Relaxed structures: amorphous Si76Zr16B8 oxynitride with 60% N

A learned potential made each cell by melting and quenching, and DFT then relaxed it at 0 K.

A cell of the glass, with its volume free (B3N35O24Si30Zr6), relaxed in r2SCAN+rVV10:
98
Lattice="10.542 0 0 0 10.542 0 0 0 10.542" pbc="T T T"
Si 3.974 4.641 0.034
N 7.456 4.859 0.163
Si 7.812 1.012 0.337
Si 6.188 3.711 0.342
N 6.597 2.114 0.435
O 0.531 10.099 0.449
O 2.373 4.537 0.476
O 3.239 8.005 0.535
O 10.077 5.485 0.745
O 6.858 10.244 0.737
Zr 4.705 1.123 1.036
N 5.701 7.941 1.127
Si 7.274 8.68 1.1
O 2.833 1.954 1.226
N 4.96 4.287 1.446
Si 2.049 3.342 1.548
Si 8.617 5.295 1.456
N 9.011 1.275 1.571
N 8.803 8.96 1.925
N 0.566 2.895 2.133
Si 9.488 2.783 2.173
B 9.35 7.789 2.545
Si 4.919 8.624 2.526
Si 9.342 10.457 2.542
N 8.548 6.597 2.583
N 4.33 10.222 2.594
N 8.519 4.021 2.656
N 2.795 3.704 3.044
Si 4.588 3.706 3.035
N 5.152 2.137 3.108
O 0.425 10.401 3.142
O 0.032 7.907 3.219
O 6.462 8.834 3.194
O 4.004 7.544 3.326
Zr 1.639 1.7 3.652
Si 4.651 0.755 3.922
N 8.405 0.211 3.976
Si 0.648 9.043 4.213
Zr 8.555 5.526 4.42
Si 7.063 9.767 4.38
Si 2.746 4.597 4.515
N 4.473 4.753 4.47
Si 3.144 7.474 4.72
N 10.473 1.853 4.838
N 2.035 6.116 4.806
O 5.822 0.116 4.92
N 3.247 1.058 4.889
N 2.126 8.809 4.926
Si 9.399 0.624 5.324
N 10.303 4.639 5.308
O 6.83 5.685 5.369
O 7.619 8.709 5.457
N 2.145 3.358 5.577
N 9.688 7.036 5.585
N 10.271 9.667 5.601
Si 5.248 5.652 5.723
Si 0.383 3.189 5.818
Si 0.545 6.087 5.757
N 4.433 7.222 5.947
Si 9.083 8.478 6.157
Si 3.257 2.116 6.262
O 8.505 0.8 6.673
Zr 1.924 10.067 6.864
N 4.906 2.142 6.971
O 4.955 4.846 7.119
B 5.266 0.721 7.194
N 4.306 10.057 7.188
O 10.519 2.721 7.294
O 1.065 6.273 7.338
Si 4.26 8.236 7.339
N 2.283 1.502 7.478
N 8.574 8.866 7.789
N 2.627 8.223 7.878
Si 8.02 0.03 8.041
Si 5.455 3.534 7.957
N 6.34 0.319 8.168
O 7.086 3.758 8.162
B 1.619 7.261 8.155
Si 1.223 2.488 8.35
N 0.71 10.014 8.447
N 8.821 6.065 8.515
O 1.723 3.986 8.685
Si 8.392 7.597 8.845
N 5.205 8.216 8.842
Si 5.029 9.95 8.879
Si 8.133 4.612 9.103
O 9.491 3.78 9.349
O 1.077 7.263 9.425
N 8.757 0.529 9.512
Zr 0.318 5.24 9.46
N 4.903 3.593 9.594
Si 10.483 0.358 9.669
O 0.672 1.819 9.72
O 4.27 6.06 9.914
Zr 2.07 9.231 10.039
N 3.958 10.468 10.043
O 7.902 7.993 10.28
Si 4.645 7.557 10.376

A cell of the glass, with its volume free (B3N37O25Si31Zr7), relaxed in r2SCAN+rVV10:
103
Lattice="10.7515 0 0 0 10.7515 0 0 0 10.7515" pbc="T T T"
Si 8.97 1.441 0.239
Si 4.647 9.983 0.17
O 5.076 8.391 0.294
N 3.558 4.272 0.356
N 9.486 7.184 0.435
Si 0.51 7.099 0.463
Zr 7.159 4.354 0.602
N 0.731 8.814 0.599
N 5.805 0.293 0.734
Si 6.412 7.561 0.876
O 10.282 2.573 1.02
N 3.087 10.22 0.955
N 8.691 0.174 1.289
Si 2.557 1.089 1.356
O 2.897 7.485 1.404
N 7.371 8.758 1.601
Si 2.156 8.893 1.582
N 5.875 3.215 1.704
N 0.466 5.969 1.746
N 5.868 6.17 1.729
Si 7.089 10.428 1.686
Si 4.184 3.624 1.805
O 8.639 4.902 1.828
Zr 9.526 9.053 1.797
Si 5.525 1.551 1.898
Si 9.511 6.219 1.964
N 3.827 1.92 2.12
N 1.152 0.966 2.396
Si 0.139 2.381 2.567
O 1.115 3.641 2.946
N 6.496 0.659 3
N 9.32 7.453 3.127
N 4.051 4.578 3.189
Si 0.979 5.27 3.201
Si 5.515 5.454 3.207
N 1.581 9.009 3.193
O 9.492 2.114 3.327
Si 1.096 10.565 3.714
O 2.047 6.266 3.937
O 10.192 10.463 4.031
O 10.401 5.339 4.165
Si 1.805 7.809 4.503
Si 9.442 1.097 4.642
Si 9.826 6.831 4.63
Si 6.287 0.68 4.664
N 6.22 5.163 4.652
N 2.088 0.229 5.016
Zr 4.247 3.539 5.051
N 5.185 10.166 5.129
O 0.317 7.719 5.23
N 5.772 2.206 5.308
N 7.917 0.913 5.384
N 3.059 8.33 5.486
N 10.62 1.897 5.59
O 7.003 8.615 5.621
Si 3.459 10.02 5.55
Si 7.452 5.243 5.827
N 8.642 6.52 5.763
N 2.519 2.791 6.033
B 5.793 9.161 6.003
N 8.251 3.713 6.055
Si 1.493 1.408 6.19
Si 7.227 2.294 6.253
O 3.77 4.945 6.388
Si 9.922 3.238 6.488
Si 7.621 7.542 6.695
N 0.419 4.292 6.885
Si 2.251 4.233 7.018
O 3.515 10.707 7.055
N 6.685 6.166 7.197
Zr 3.818 6.954 7.177
N 5.214 8.674 7.225
O 2.024 5.945 7.558
N 1.022 0.682 7.736
O 6.763 2.007 7.794
O 9.454 2.39 7.826
O 8.316 8.34 7.901
O 9.123 10.527 7.876
B 9.35 9.2 8.093
Si 4.112 9.599 8.088
Si 10.162 0.994 8.204
O 2.734 3.685 8.547
Zr 0.24 5.456 8.548
N 2.821 8.568 8.587
O 10.552 8.723 8.554
Si 6.258 5.897 8.858
N 4.64 6.352 9.023
O 9.172 6.053 9.064
Si 6.46 2.657 9.247
Zr 1.376 9.77 9.169
N 6.545 4.333 9.348
O 4.549 10.423 9.383
O 4.842 2.331 9.611
O 0.306 3.867 9.74
N 10.307 1.079 9.918
Si 3.403 3.066 9.871
O 1.419 6.46 10.034
B 8.6 6.724 10.093
N 7.164 6.753 10.225
Si 0.542 2.434 10.368
N 7.692 2.371 10.465
N 2.17 1.975 10.644
Zr 3.482 6.297 10.619

A cell of the glass, with its volume free (B4N36O24Si30Zr6), relaxed in r2SCAN+rVV10:
100
Lattice="10.7053 0 0 0 10.7053 0 0 0 10.7053" pbc="T T T"
O 5.109 4.603 0.05
N 9.209 3.417 0.24
B 2.254 4.443 0.203
N 7.966 6.181 0.205
Si 9.086 7.457 0.202
O 1.374 3.377 0.505
N 2.318 5.76 0.524
N 8.289 0.912 0.615
Si 6.774 0.079 0.877
Si 8.748 4.895 1.033
N 1.661 10.639 1.179
Si 10.608 3.447 1.272
Zr 6.175 5.876 1.258
Si 0.874 6.442 1.301
O 5.713 1.24 1.378
N 4.233 9.556 1.441
N 10.38 5.108 1.632
O 9.115 8.061 1.694
N 6.908 9.55 2.031
N 7.465 4.608 2.141
Si 9.051 1.207 2.18
Si 2.91 10.378 2.202
N 10.535 2.065 2.264
O 5.425 6.984 2.707
N 1.291 7.218 2.654
Si 8.38 9.089 2.662
Si 5.152 1.573 2.88
N 9.367 10.438 3.021
N 3.559 1.077 3.1
O 8.072 2.136 3.108
Zr 5.234 8.868 3.14
O 5.641 3.074 3.355
Si 7.241 3.491 3.376
B 0.581 1.881 3.482
N 2.792 9.355 3.7
O 6.06 0.603 3.893
O 1.262 2.987 3.916
Si 1.539 8.134 3.942
B 10.457 10.204 3.923
O 8.087 8.251 4.034
N 0.599 0.655 4.342
N 10.691 8.878 4.54
O 7.776 4.172 4.758
Zr 3.088 0.259 5.031
Si 9.333 7.957 5.059
O 9.565 6.325 5.203
O 2.053 7.362 5.377
N 5.432 9.438 5.406
Si 6.031 0.381 5.51
Si 1.375 3.358 5.492
O 1.284 4.918 5.726
Si 8.435 5.226 5.794
O 2.847 2.811 5.934
O 5.113 4.172 6.03
Si 0.433 0.742 6.153
N 4.675 1.167 6.223
O 4.64 6.855 6.293
N 0.214 2.42 6.357
N 7.136 6.228 6.392
O 8.562 8.265 6.497
N 7.144 1.021 6.569
Si 4.326 2.815 6.615
Si 2.983 7.251 6.642
O 9.759 0.049 6.661
N 1.838 10.693 6.704
Si 5.627 5.506 6.822
Si 5.143 8.529 6.787
B 7.464 7.561 6.891
N 9.279 4.554 7.063
Zr 0.357 5.691 7.294
N 3.522 8.702 7.344
Si 8.556 0.797 7.44
Si 10.064 3.179 7.68
O 2.543 6.218 7.82
O 0.099 7.579 7.806
N 6.519 8.303 7.808
Si 2.466 9.893 8.087
N 4.592 2.74 8.285
Zr 5.7 1.01 8.409
N 9.135 2.022 8.499
N 5.396 5.299 8.464
N 0.584 4.005 8.561
O 7.835 10.65 8.62
Si 7.388 9.166 9.085
N 1.249 9.43 9.24
N 1.432 1.378 9.318
Si 5.543 3.783 9.304
Si 10.698 8.292 9.266
Si 1.579 2.955 9.401
N 3.584 10.425 9.407
N 6.714 2.557 9.588
Zr 3.702 6.064 9.576
N 8.875 8.515 9.589
O 2.913 3.946 9.756
Si 8.337 2.215 10.082
N 6.16 9.934 10.135
O 4.512 7.75 10.172
Si 1.826 0.075 10.27
Si 4.503 9.382 10.485
N 0.045 7.183 10.603

A cell of the glass, with its volume free (B3N37O23Si30Zr7), relaxed in r2SCAN+rVV10:
100
Lattice="10.753 0 0 0 10.753 0 0 0 10.753" pbc="T T T"
Si 3.199 5.337 0.029
Si 8.993 6.629 0.044
O 2.025 8.498 0.336
B 5.235 5.405 0.628
N 4.33 4.3 0.836
N 7.502 10.612 0.837
Si 9.17 3.176 1.043
Si 1.185 7.277 1.04
Si 5.819 0.172 1.173
Si 3.953 2.717 1.181
N 2.374 6.07 1.34
O 9.844 1.705 1.369
N 5.38 1.839 1.48
O 6.159 5.813 1.545
O 2.696 10.721 1.509
N 8.769 6.091 1.65
N 10.439 4.11 1.737
N 7.681 3.486 1.854
Si 7.479 5.17 2.18
O 2.78 2.722 2.337
Zr 8.877 0.26 2.461
O 10.084 9.426 2.53
Si 6.465 2.502 2.589
Zr 0.823 2.698 2.609
N 5.244 10.139 2.638
O 3.356 8.251 2.695
Si 3.527 9.878 2.676
Si 2.853 6.721 2.896
N 0.849 7.258 2.858
Zr 10.122 5.598 3.16
N 7.2 1.175 3.393
O 10.663 1.199 3.642
N 5.69 3.587 3.679
Si 10.604 8.472 3.732
O 7.842 5.141 3.868
Si 6.287 10.574 3.936
N 3.766 5.886 4.031
O 7.663 9.589 4.027
O 0.789 4.299 4.081
N 2.856 10.519 4.088
O 9.285 7.486 4.164
Si 4.354 4.361 4.508
Si 6.879 4.133 4.821
O 6.608 7.361 4.879
Zr 1.062 0.349 5.024
Si 7.947 8.22 4.954
O 3.103 3.537 5.144
N 0.25 9.264 5.167
Si 3.746 10.018 5.434
N 5.387 10.616 5.419
O 7.958 3.116 5.497
Si 1.578 4.056 5.566
O 3.752 8.463 5.712
O 0.863 2.56 5.829
N 5.587 4.723 5.864
Zr 4.927 6.874 5.953
O 5.425 2.348 6.413
N 8.435 8.607 6.51
O 2.633 10.7 6.53
Si 5.743 0.822 6.798
N 1.279 5.08 6.797
O 0.068 0.605 6.957
Si 8.109 2.502 7.041
N 7.443 0.883 7.233
Zr 10.12 9.379 7.217
Si 5.565 3.7 7.349
Si 0.371 2.189 7.386
N 3.768 6.133 7.588
N 6.119 6.972 7.745
N 9.619 2.968 7.767
N 4.605 0.412 8.033
Si 2.865 0.575 8.029
N 7.17 3.62 7.996
Si 2.188 5.787 8.004
N 1.974 2.089 8.141
B 7.788 10.646 8.245
O 4.395 3.477 8.444
Zr 7.887 7.558 8.363
O 10.153 7.687 8.355
Si 4.763 6.883 8.749
N 1.679 7.32 8.804
Si 8.586 4.076 8.916
N 6.769 9.748 8.888
N 9.029 10.294 8.915
N 4.17 8.488 9.008
Si 2.929 3.122 9.148
Si 5.101 9.912 9.136
B 0.311 7.302 9.301
N 8.583 5.689 9.381
N 2.316 10.363 9.362
N 2.272 4.682 9.489
Si 2.559 8.612 9.521
O 8.883 3.183 10.234
Si 7.975 9.67 10.223
N 4.664 6.197 10.312
N 8.111 8.025 10.447
N 3.136 2.072 10.538
Si 3.124 0.352 10.734
N 10.699 6.984 10.665
N 4.747 10.5 10.686

A cell of the glass, with its volume free (B3N35O24Si30Zr6), relaxed in r2SCAN+rVV10:
98
Lattice="10.9611 0 0 0 10.9611 0 0 0 10.9611" pbc="T T T"
O 9.45 3.767 0.045
N 8.243 1.231 0.134
O 10.27 10.54 0.098
O 3.62 8.483 0.315
O 5.857 2.732 0.355
N 3.177 0.251 0.538
Zr 6.264 6.409 0.744
O 8.055 9.413 0.696
N 5.833 10.933 0.777
O 1.324 9.312 1.105
Si 2.925 9.644 1.239
N 8.295 6.013 1.296
Si 6.671 9.655 1.545
Si 4.435 0.501 1.655
O 6.078 8.139 1.661
Si 5.572 3.182 1.891
N 5.326 4.896 1.907
N 4.391 2.029 2.485
N 3.895 10.085 2.662
Si 8.616 6.441 2.869
O 7.123 10.175 3.007
N 6.754 3.322 3.228
O 9.266 8.009 3.271
Si 6.067 4.917 3.477
N 10.004 5.88 3.716
N 7.133 6.25 3.727
B 10.313 7.256 4.017
Si 3.727 2.053 4.085
O 9.146 3.532 4.387
Zr 8.437 9.78 4.374
Si 3.496 10.201 4.352
O 2.871 0.74 4.454
Si 7.733 2.739 4.485
O 2.203 9.252 4.486
O 0.267 2.044 4.622
B 6.629 7.256 4.612
N 2.713 3.299 4.728
N 10.455 10.479 4.689
N 8.28 1.089 4.802
N 5.019 4.935 4.801
N 0.249 7.776 4.904
O 5.06 1.924 5.029
Si 9.91 4.82 5.032
N 5.226 7.381 5.054
Si 10.063 1.07 5.193
N 7.297 8.362 5.24
Si 0.686 9.404 5.166
B 4.473 6.227 5.265
Si 1.233 2.97 5.529
Si 3.692 4.348 5.687
N 0.47 4.515 5.838
N 4.624 10.042 5.765
Si 5.749 8.726 5.931
N 3.234 5.981 5.963
N 7.156 2.961 6.182
O 8.947 5.3 6.24
Si 5.514 2.418 6.507
Zr 1.589 7.178 6.465
Si 7.905 1.122 6.612
O 8.203 10.331 6.745
N 9.64 1.508 6.843
N 1.079 9.308 6.789
N 4.162 3.355 7.068
N 1.341 2.261 7.158
N 6.192 1.034 7.37
Si 5.137 10.603 7.425
O 6.649 5.909 7.491
Si 0.445 4.845 7.579
N 6.066 9.101 7.629
Zr 7.945 4.387 7.668
N 0.127 6.479 7.766
Si 10.731 2.195 7.933
Si 7.786 9.328 8.026
Si 2.731 2.993 8.101
O 10.219 3.841 8.138
O 1.927 4.481 8.22
O 2.691 8.098 8.274
Si 1.417 9.242 8.384
N 8.48 7.825 8.506
Si 7.101 6.698 8.855
O 7.892 2.642 9.028
Si 10.166 7.303 8.976
N 4.392 10.664 8.96
O 7.928 10.406 9.291
N 3.191 2.154 9.415
N 0.178 8.607 9.425
O 10.422 1.774 9.47
Zr 4.318 8.534 9.452
N 1.706 10.492 9.503
N 7.724 5.363 9.713
Si 3.058 0.565 9.811
N 5.83 7.256 9.816
Zr 6.348 1.284 10.105
Si 9.07 2.403 10.211
O 10.14 6.283 10.256
Si 0.611 9.728 10.64
Si 8.701 10.613 10.804
Si 8.968 5.326 10.854

A cell of the glass, with its volume free (B3N35O24Si30Zr6), relaxed in r2SCAN+rVV10:
98
Lattice="10.4571 0 0 0 10.4571 0 0 0 10.4571" pbc="T T T"
O 9.505 5.757 0.033
N 1.337 7.321 0.006
Si 3.03 7.414 0.003
Si 0.739 5.711 0.084
O 8.246 0.981 0.222
N 2.677 1.192 0.175
N 6.353 8.953 0.385
O 6.468 6.04 0.487
Si 3.531 2.632 0.688
N 9.523 3.202 1.06
N 3.208 4.299 1.157
Zr 8.19 9.732 1.324
Si 9.451 4.864 1.416
O 6.604 3.299 1.457
Si 6.646 4.933 1.645
N 3.548 7.307 1.67
Si 2.311 0.798 1.803
N 0.627 5.319 1.902
Zr 5.867 7.676 1.886
O 6.325 0.913 2.25
N 0.744 1.23 2.285
N 3.741 1.709 2.288
N 8.153 5.229 2.407
N 2.108 9.657 2.442
Si 9.992 2.371 2.491
Si 7.153 2.283 2.635
O 9.744 9.335 2.56
O 8.597 1.526 2.824
N 5.431 5.344 2.846
Zr 3.328 5.515 2.83
N 7.525 7.847 2.905
Si 3.184 8.445 2.949
Si 4.893 0.667 2.979
Si 0.555 10.129 3.024
N 4.693 9.345 3.175
Si 0.534 4.948 3.619
Si 8.243 6.5 3.666
N 10.159 3.435 3.784
N 6.911 3.159 4.118
N 2.118 4.601 4.33
Si 6.017 4.686 4.304
N 2.995 7.381 4.26
N 9.799 5.992 4.35
N 5.239 0.819 4.646
O 0.584 10.342 4.615
N 7.227 5.686 4.92
Si 5.087 9.595 4.897
O 4.654 3.983 5.147
Zr 8.783 4.26 5.111
O 8.359 10.211 5.366
Si 2.987 3.733 5.454
O 6.316 8.767 5.528
Si 9.933 10.024 5.724
O 2.685 2.146 5.789
Zr 6.156 2.143 5.86
Si 3.204 7.77 5.923
O 3.874 9.273 5.91
O 10.088 8.422 6.008
Si 7.331 9.593 6.508
O 0.805 5.897 6.785
O 4.064 6.638 6.758
N 10.117 0.77 6.914
N 8.038 3.132 6.899
O 0.194 3.55 6.861
O 1.97 8.124 6.93
B 3.078 1.566 7.001
Si 0.497 7.478 6.983
N 6.511 0.523 7.083
O 2.897 4.165 7.174
N 4.538 1.972 7.382
Si 9.56 2.368 7.361
Si 1.157 4.623 7.742
O 8.011 8.791 7.691
B 5.424 0.808 7.905
N 5.632 4.673 7.874
N 2.313 0.877 7.962
Si 4.351 3.543 8.104
O 8.085 5.69 8.11
Si 7.364 4.267 8.151
Si 4.851 6.334 8.189
Si 0.567 0.732 8.371
O 10.222 7.588 8.423
N 5.766 7.684 8.596
O 5.043 0.138 9.004
N 10.036 2.048 8.97
Zr 7.866 7.434 9.183
N 1.246 4.679 9.349
N 0.951 9.899 9.42
Si 2.643 10.392 9.449
O 7.728 3.382 9.481
Si 5.254 9.003 9.54
N 3.802 6.036 9.627
N 4.124 3.431 9.726
Si 0.191 8.43 9.806
N 3.533 8.931 9.82
Si 8.868 2.372 10.169
B 3.669 4.731 10.285
N 9.111 8.568 10.444
